Relaxed point defects in GaAl8N9 (P3m1)

Each is one defect in a periodic cell, named by the atoms that it adds and removes. Nearby atoms may have rearranged, and its site needn't be the most stable one. Unless it was free, the lattice is the bulk crystal's, which may come from another functional.

One N vacancy (Al32Ga4N35, charge +3), loosely relaxed in r2SCAN:
71
Lattice="-4.6722 -8.0924 0 -9.3443 0 0 0 0 -10.01" pbc="T T T"
N -10.875 -8.06 -8.128
N -7.819 -8.057 -8.128
N -12.418 -5.39 -8.13
N -9.347 -5.396 -8.106
N -6.274 -5.386 -8.129
N -10.888 -2.743 -8.128
N -7.8 -2.741 -8.128
N -4.672 -2.698 -8.101
Al -10.876 -6.28 -7.488
Al -7.811 -6.279 -7.487
Al -9.343 -3.626 -7.488
Al -6.219 -3.592 -7.504
Al -3.12 -3.595 -7.504
Al -4.672 -0.907 -7.504
Ga -4.673 -5.961 -7.37
Ga -7.498 -1.067 -7.37
Ga -1.847 -1.067 -7.371
N -10.898 -6.293 -5.601
N -7.784 -6.292 -5.6
N -9.34 -3.597 -5.6
N -6.227 -3.597 -5.612
N -3.108 -3.597 -5.612
N -4.667 -0.895 -5.612
N -4.669 -6.298 -5.522
N -7.789 -0.896 -5.522
N -1.549 -0.895 -5.523
Al -10.865 -8.064 -4.965
Al -7.82 -8.062 -4.964
Al -12.416 -5.379 -4.965
Al -9.344 -5.395 -4.993
Al -6.271 -5.378 -4.963
Al -10.892 -2.743 -4.965
Al -7.792 -2.744 -4.964
Al -4.67 -2.698 -4.994
Al -9.343 0.001 -4.941
N -10.89 -8.088 -3.089
N -7.8 -8.086 -3.087
N -12.45 -5.387 -3.089
N -9.347 -5.396 -3.101
N -6.243 -5.386 -3.088
N -10.903 -2.711 -3.089
N -7.786 -2.713 -3.089
N -4.673 -2.698 -3.097
N 0 0 -3.027
Al -10.89 -6.288 -2.496
Al -7.799 -6.286 -2.495
Al -4.672 -6.238 -2.545
Al -9.342 -3.611 -2.496
Al -6.22 -3.592 -2.493
Al -3.12 -3.592 -2.493
Al -7.738 -0.928 -2.546
Al -4.669 -0.907 -2.493
Al -1.602 -0.925 -2.543
N -10.899 -6.294 -0.596
N -7.786 -6.291 -0.596
N -4.672 -6.227 -0.615
N -9.34 -3.598 -0.596
N -6.223 -3.594 -0.592
N -3.112 -3.593 -0.59
N -7.726 -0.933 -0.615
N -4.667 -0.9 -0.591
N -1.607 -0.928 -0.613
Ga -14.011 -8.091 -0.485
Al -10.88 -8.081 -0.031
Al -7.805 -8.077 -0.032
Al -12.438 -5.384 -0.032
Al -9.346 -5.396 -0.008
Al -6.251 -5.384 -0.033
Al -10.897 -2.72 -0.032
Al -7.787 -2.721 -0.032
Al -4.67 -2.697 -0.014

One N vacancy (Al32Ga4N35, charge +1), loosely relaxed in r2SCAN:
71
Lattice="-4.6722 -8.0924 0 -9.3443 0 0 0 0 -10.01" pbc="T T T"
N -10.878 -8.064 -8.121
N -7.812 -8.063 -8.119
N -12.423 -5.388 -8.12
N -9.345 -5.394 -8.106
N -6.264 -5.386 -8.118
N -10.89 -2.733 -8.12
N -7.796 -2.731 -8.119
N -4.674 -2.697 -8.102
Al -10.884 -6.283 -7.497
Al -7.801 -6.283 -7.497
Ga -4.671 -6.281 -7.487
Al -9.341 -3.613 -7.498
Al -6.222 -3.592 -7.5
Al -3.126 -3.588 -7.495
Ga -7.775 -0.904 -7.488
Al -4.671 -0.91 -7.496
Ga -1.564 -0.903 -7.487
N -10.899 -6.292 -5.599
N -7.787 -6.291 -5.599
N -9.342 -3.597 -5.599
N -6.229 -3.594 -5.601
N -3.113 -3.595 -5.598
N -4.672 -0.898 -5.599
N -4.672 -6.306 -5.545
N -7.797 -0.892 -5.546
N -1.547 -0.892 -5.543
Al -10.893 -8.082 -4.991
Al -7.8 -8.082 -4.992
Al -12.447 -5.39 -4.991
Al -9.345 -5.394 -4.998
Al -6.244 -5.388 -4.993
Al -10.899 -2.711 -4.991
Al -7.79 -2.711 -4.991
Al -4.674 -2.697 -4.997
Al -0.001 0 -4.949
N -7.793 -8.091 -3.093
N -9.349 -5.395 -3.099
N -6.235 -5.393 -3.093
N -3.117 -5.394 -3.091
N -7.79 -2.7 -3.092
N -4.675 -2.697 -3.096
N -1.561 -2.7 -3.091
N -6.231 0.001 -3.091
N -0.004 0 -3.06
Al -10.9 -6.291 -2.503
Al -7.792 -6.291 -2.504
Al -4.675 -6.284 -2.51
Al -9.345 -3.6 -2.503
Al -6.228 -3.594 -2.502
Al -3.119 -3.594 -2.502
Al -7.781 -0.904 -2.509
Al -4.673 -0.902 -2.502
Al -1.567 -0.903 -2.51
N -10.899 -6.291 -0.601
N -7.788 -6.29 -0.602
N -4.673 -6.247 -0.592
N -9.342 -3.598 -0.601
N -6.226 -3.593 -0.598
N -3.115 -3.593 -0.598
N -7.747 -0.921 -0.591
N -4.67 -0.9 -0.598
N -1.595 -0.919 -0.594
Al -10.885 -8.083 -0.013
Al -7.806 -8.081 -0.014
Ga -4.673 -8.091 -0.049
Al -12.443 -5.383 -0.014
Al -9.345 -5.394 -0.006
Al -6.248 -5.382 -0.011
Al -10.902 -2.717 -0.014
Al -7.787 -2.716 -0.011
Al -4.673 -2.697 -0.005

One N vacancy (Al32Ga4N35, charge -1), loosely relaxed in r2SCAN:
71
Lattice="-4.6722 -8.0924 0 -9.3443 0 0 0 0 -10.01" pbc="T T T"
Al -12.463 -5.427 -9.98
Al -9.349 -5.394 -10.002
Al -6.217 -5.419 -10.001
Al -10.877 -2.685 -9.981
Al -4.655 -2.709 -10.009
Ga -9.163 -0.128 -9.914
N -10.843 -8.062 -8.14
N -7.878 -8.038 -8.127
N -9.399 -5.369 -8.098
N -3.164 -5.429 -8.077
N -6.327 -5.332 -8.12
N -7.776 -2.779 -8.143
N -4.672 -2.695 -8.101
N -1.549 -2.636 -8.077
Ga -7.894 -0.849 -7.752
Al -10.934 -6.294 -7.511
Al -7.834 -6.261 -7.509
Al -9.356 -3.571 -7.514
Al -6.226 -3.586 -7.507
Al -3.119 -3.589 -7.496
Al -4.678 -0.903 -7.508
Ga -4.865 -6.437 -7.401
Ga -1.51 -0.644 -7.414
N -7.839 -0.868 -5.657
N -10.916 -6.277 -5.604
N -7.804 -6.279 -5.591
N -9.361 -3.589 -5.606
N -6.233 -3.582 -5.6
N -3.118 -3.588 -5.59
N -4.682 -0.895 -5.603
N -4.689 -6.243 -5.431
N -1.598 -0.897 -5.446
Al -10.93 -8.085 -5.062
Al -7.806 -2.676 -5.059
Al -7.82 -8.075 -4.963
Al -4.697 -8.071 -4.979
Al -9.362 -5.384 -5.006
Al -6.26 -5.369 -4.958
Al -3.119 -5.375 -4.974
Al -4.676 -2.693 -5.002
Al -1.571 -2.697 -4.982
N -10.884 -8.088 -3.155
N -7.784 -2.72 -3.154
N -7.789 -8.083 -3.066
N -12.452 -5.391 -3.065
N -9.35 -5.395 -3.099
N -6.24 -5.4 -3.062
N -10.903 -2.71 -3.072
N -4.662 -2.704 -3.096
N -9.321 -0.016 -3.08
Al -7.747 -0.923 -2.566
Al -10.899 -6.302 -2.507
Al -7.794 -6.288 -2.482
Al -4.665 -6.316 -2.486
Al -9.336 -3.596 -2.509
Al -6.223 -3.598 -2.507
Al -3.105 -3.602 -2.466
Al -4.668 -0.903 -2.509
Al -1.537 -0.898 -2.493
N -7.589 -1.014 -0.736
N -10.89 -6.305 -0.605
N -7.789 -6.289 -0.59
N -4.657 -6.318 -0.574
N -9.327 -3.6 -0.605
N -6.184 -3.632 -0.614
N -3.088 -3.612 -0.559
N -4.616 -0.917 -0.613
N -1.541 -0.91 -0.587
Al -7.762 -8.089 0.001
Al -7.74 -2.743 -0.027
Al -6.169 -0.018 -0.031

One N vacancy (Al32Ga4N35, charge -3), loosely relaxed in r2SCAN:
71
Lattice="-4.6722 -8.0924 0 -9.3443 0 0 0 0 -10.01" pbc="T T T"
Al -7.751 -8.09 -9.983
Al -9.35 -5.396 -9.983
Al -3.134 -5.391 -10
Al -4.665 -2.692 -10.004
Al -1.538 -2.664 -9.986
Al -6.236 -0.018 -10.001
Ga -13.914 -8.03 -9.839
N -6.358 -5.295 -8.157
N -7.766 -2.85 -8.159
N -7.836 -8.086 -8.107
N -9.392 -5.418 -8.086
N -3.141 -5.407 -8.099
N -10.918 -2.729 -8.108
N -4.674 -2.698 -8.097
N -6.243 -0.012 -8.101
Ga -4.884 -6.529 -7.607
Ga -8.081 -0.952 -7.608
Al -10.953 -6.323 -7.514
Al -7.794 -6.303 -7.521
Al -9.354 -3.592 -7.522
Al -6.227 -3.592 -7.513
Al -3.12 -3.604 -7.509
Al -4.684 -0.898 -7.509
Ga -1.271 -0.719 -7.384
N -10.899 -6.293 -5.601
N -7.794 -6.294 -5.597
N -9.346 -3.599 -5.598
N -6.22 -3.592 -5.601
N -3.111 -3.593 -5.594
N -4.667 -0.899 -5.594
N -4.667 -6.264 -5.474
N -7.752 -0.911 -5.458
N -1.601 -0.924 -5.37
Al -7.802 -8.089 -4.969
Al -9.348 -5.395 -5.016
Al -6.23 -5.393 -5.012
Al -3.116 -5.392 -5.013
Al -10.907 -2.711 -4.97
Al -7.784 -2.699 -5.008
Al -4.668 -2.694 -5.007
Al -9.341 -0.001 -5.02
Al -6.224 -0.001 -5.009
N -14.002 -8.082 -3.095
N -10.863 -8.07 -3.105
N -7.8 -8.073 -3.064
N -12.423 -5.372 -3.108
N -9.345 -5.393 -3.102
N -6.258 -5.381 -3.115
N -10.893 -2.717 -3.065
N -7.789 -2.73 -3.113
N -4.661 -2.691 -3.098
Al -4.664 -6.273 -2.562
Al -7.764 -0.902 -2.565
Al -10.896 -6.289 -2.495
Al -7.788 -6.283 -2.49
Al -9.336 -3.601 -2.49
Al -6.224 -3.594 -2.506
Al -3.103 -3.595 -2.474
Al -4.665 -0.889 -2.473
Al -1.533 -0.884 -2.508
N -4.667 -6.139 -0.724
N -7.652 -0.971 -0.725
N -10.899 -6.291 -0.594
N -7.791 -6.282 -0.598
N -9.337 -3.605 -0.599
N -6.204 -3.582 -0.627
N -3.095 -3.574 -0.582
N -4.643 -0.893 -0.582
N -1.567 -0.904 -0.619
Al -6.222 -5.375 -0.017
Al -7.766 -2.699 -0.02

One N vacancy (Al32Ga4N35, charge -2, atomic moments summing to 0.6 μB), loosely relaxed in r2SCAN:
71
Lattice="-4.6722 -8.0924 0 -9.3443 0 0 0 0 -10.01" pbc="T T T"
Al -12.467 -5.41 -9.99
Al -9.345 -5.398 -9.992
Al -10.874 -2.675 -9.985
Al -4.655 -2.702 -10.004
Al -3.077 0 -9.997
Ga -9.193 -0.031 -9.876
N -10.881 -8.09 -8.116
N -7.842 -8.068 -8.115
N -9.391 -5.399 -8.092
N -3.146 -5.42 -8.088
N -6.336 -5.318 -8.136
N -7.769 -2.817 -8.149
N -4.671 -2.699 -8.096
N -1.559 -2.693 -8.094
Ga -7.998 -0.898 -7.68
Ga -4.864 -6.481 -7.488
Al -10.939 -6.314 -7.511
Al -7.809 -6.286 -7.514
Al -9.351 -3.587 -7.515
Al -6.224 -3.591 -7.508
Al -3.117 -3.599 -7.501
Al -4.675 -0.902 -7.507
Ga -1.388 -0.69 -7.396
N -10.902 -6.287 -5.601
N -7.793 -6.289 -5.593
N -9.349 -3.597 -5.599
N -6.224 -3.587 -5.598
N -3.111 -3.593 -5.591
N -7.789 -0.89 -5.552
N -4.671 -0.899 -5.596
N -4.673 -6.256 -5.456
N -1.596 -0.913 -5.404
Al -10.909 -8.091 -5.03
Al -7.808 -8.085 -4.966
Al -4.68 -8.085 -4.995
Al -9.349 -5.393 -5.011
Al -6.24 -5.382 -4.986
Al -3.113 -5.386 -4.994
Al -7.791 -2.687 -5.029
Al -4.668 -2.695 -5.002
Al -1.563 -2.706 -4.975
N -10.869 -8.08 -3.126
N -7.791 -8.08 -3.064
N -12.434 -5.382 -3.089
N -9.343 -5.396 -3.1
N -6.244 -5.39 -3.09
N -10.894 -2.715 -3.068
N -7.782 -2.726 -3.129
N -4.657 -2.699 -3.095
N -9.321 -0.002 -3.086
Al -7.753 -0.913 -2.563
Al -10.894 -6.297 -2.5
Al -7.786 -6.288 -2.486
Al -4.661 -6.293 -2.522
Al -9.332 -3.6 -2.498
Al -6.22 -3.596 -2.505
Al -3.099 -3.6 -2.469
Al -4.662 -0.897 -2.489
Al -1.531 -0.891 -2.5
N -4.659 -6.227 -0.652
N -7.618 -0.994 -0.731
N -10.891 -6.301 -0.597
N -7.785 -6.288 -0.593
N -9.327 -3.606 -0.601
N -6.19 -3.608 -0.618
N -3.087 -3.595 -0.57
N -4.626 -0.907 -0.595
N -1.547 -0.907 -0.604
Al -6.215 -5.398 -0.002
Al -7.75 -2.722 -0.021
Al -6.201 -0.022 -0.008

One N vacancy (Al32Ga4N35, atomic moments summing to 0.7 μB), loosely relaxed in r2SCAN:
71
Lattice="-4.6722 -8.0924 0 -9.3443 0 0 0 0 -10.01" pbc="T T T"
Al -12.454 -5.406 -10.001
Al -10.891 -2.701 -10.005
Ga -9.248 -0.073 -9.966
N -10.864 -8.062 -8.132
N -7.848 -8.048 -8.125
N -9.377 -5.382 -8.103
N -6.301 -5.352 -8.119
N -3.129 -5.41 -8.097
N -7.788 -2.76 -8.133
N -4.675 -2.694 -8.102
N -1.548 -2.68 -8.1
Ga -7.846 -0.878 -7.623
Al -10.913 -6.287 -7.503
Al -7.819 -6.269 -7.504
Al -9.351 -3.593 -7.506
Al -6.226 -3.587 -7.502
Al -3.125 -3.587 -7.497
Al -4.677 -0.905 -7.502
Ga -1.535 -0.778 -7.462
Ga -4.772 -6.356 -7.442
N -10.909 -6.283 -5.6
N -7.795 -6.283 -5.596
N -9.352 -3.592 -5.602
N -6.231 -3.587 -5.599
N -3.115 -3.59 -5.595
N -7.819 -0.879 -5.61
N -4.677 -0.895 -5.601
N -4.681 -6.272 -5.482
N -1.569 -0.89 -5.502
Al -10.912 -8.083 -5.026
Al -7.808 -8.077 -4.981
Al -4.683 -8.08 -4.961
Al -9.353 -5.389 -5.002
Al -6.252 -5.377 -4.973
Al -3.112 -5.381 -4.981
Al -7.798 -2.692 -5.025
Al -4.674 -2.694 -5
Al -1.563 -2.701 -4.99
N -10.893 -8.091 -3.122
N -7.787 -8.088 -3.082
N -9.349 -5.394 -3.099
N -6.235 -5.398 -3.075
N -3.113 -5.392 -3.077
N -10.903 -2.703 -3.084
N -7.785 -2.71 -3.121
N -4.668 -2.7 -3.097
N -9.332 -0.009 -3.069
Al -10.899 -6.296 -2.505
Al -7.793 -6.289 -2.495
Al -4.668 -6.303 -2.491
Al -9.341 -3.597 -2.506
Al -6.223 -3.597 -2.505
Al -3.11 -3.597 -2.486
Al -7.763 -0.914 -2.534
Al -4.668 -0.902 -2.507
Al -1.549 -0.9 -2.499
N -7.665 -0.971 -0.664
N -10.895 -6.299 -0.602
N -7.789 -6.29 -0.598
N -4.664 -6.294 -0.574
N -9.334 -3.6 -0.603
N -6.202 -3.616 -0.607
N -3.102 -3.604 -0.579
N -4.641 -0.909 -0.607
N -1.563 -0.914 -0.588
Al -7.782 -8.085 -0.009
Al -9.347 -5.395 0
Al -6.232 -5.403 0
Al -7.76 -2.735 -0.02
Al -4.663 -2.703 -0.002
Al -6.188 -0.005 -0.023

One N vacancy (Al32Ga4N35, charge +2, atomic moments summing to 0.5 μB), relaxed in r2SCAN:
71
Lattice="-4.6722 -8.0924 0 -9.3443 0 0 0 0 -10.01" pbc="T T T"
N -10.875 -8.063 -8.124
N -7.815 -8.061 -8.123
N -12.42 -5.387 -8.124
N -9.345 -5.395 -8.106
N -6.269 -5.385 -8.123
N -10.888 -2.738 -8.123
N -7.798 -2.737 -8.123
N -4.672 -2.698 -8.1
Al -10.879 -6.282 -7.492
Al -7.806 -6.281 -7.492
Al -9.342 -3.62 -7.492
Al -6.217 -3.59 -7.499
Al -3.124 -3.589 -7.496
Al -4.67 -0.912 -7.497
Ga -4.671 -6.144 -7.433
Ga -7.655 -0.975 -7.432
Ga -1.682 -0.972 -7.434
N -10.898 -6.293 -5.599
N -7.785 -6.292 -5.599
N -9.341 -3.597 -5.599
N -6.226 -3.596 -5.605
N -3.111 -3.596 -5.603
N -4.668 -0.898 -5.604
N -4.67 -6.3 -5.528
N -7.79 -0.895 -5.527
N -1.548 -0.895 -5.527
Al -10.877 -8.075 -4.981
Al -7.81 -8.074 -4.98
Al -12.431 -5.383 -4.98
Al -9.344 -5.395 -4.996
Al -6.257 -5.382 -4.981
Al -10.897 -2.727 -4.98
Al -7.789 -2.729 -4.981
Al -4.671 -2.698 -4.993
Al 0.001 0 -4.947
N -10.896 -8.09 -3.092
N -7.795 -8.089 -3.091
N -12.454 -5.391 -3.091
N -9.347 -5.396 -3.099
N -6.238 -5.39 -3.092
N -10.903 -2.706 -3.091
N -7.787 -2.707 -3.092
N -4.673 -2.698 -3.093
N 0 0 -3.042
Al -10.894 -6.291 -2.5
Al -7.794 -6.289 -2.5
Al -4.672 -6.261 -2.534
Al -9.343 -3.606 -2.5
Al -6.224 -3.594 -2.499
Al -3.117 -3.594 -2.498
Al -7.757 -0.917 -2.534
Al -4.67 -0.904 -2.499
Al -1.584 -0.915 -2.533
N -10.899 -6.294 -0.598
N -7.786 -6.291 -0.599
N -4.671 -6.232 -0.605
N -9.34 -3.598 -0.598
N -6.223 -3.594 -0.595
N -3.113 -3.593 -0.594
N -7.731 -0.931 -0.605
N -4.667 -0.902 -0.595
N -1.605 -0.927 -0.605
Ga -14.013 -8.091 -0.312
Al -10.878 -8.082 -0.02
Al -7.807 -8.079 -0.02
Al -12.437 -5.381 -0.02
Al -9.345 -5.395 -0.007
Al -6.251 -5.382 -0.02
Al -10.9 -2.722 -0.02
Al -7.785 -2.722 -0.019
Al -4.671 -2.697 -0.006
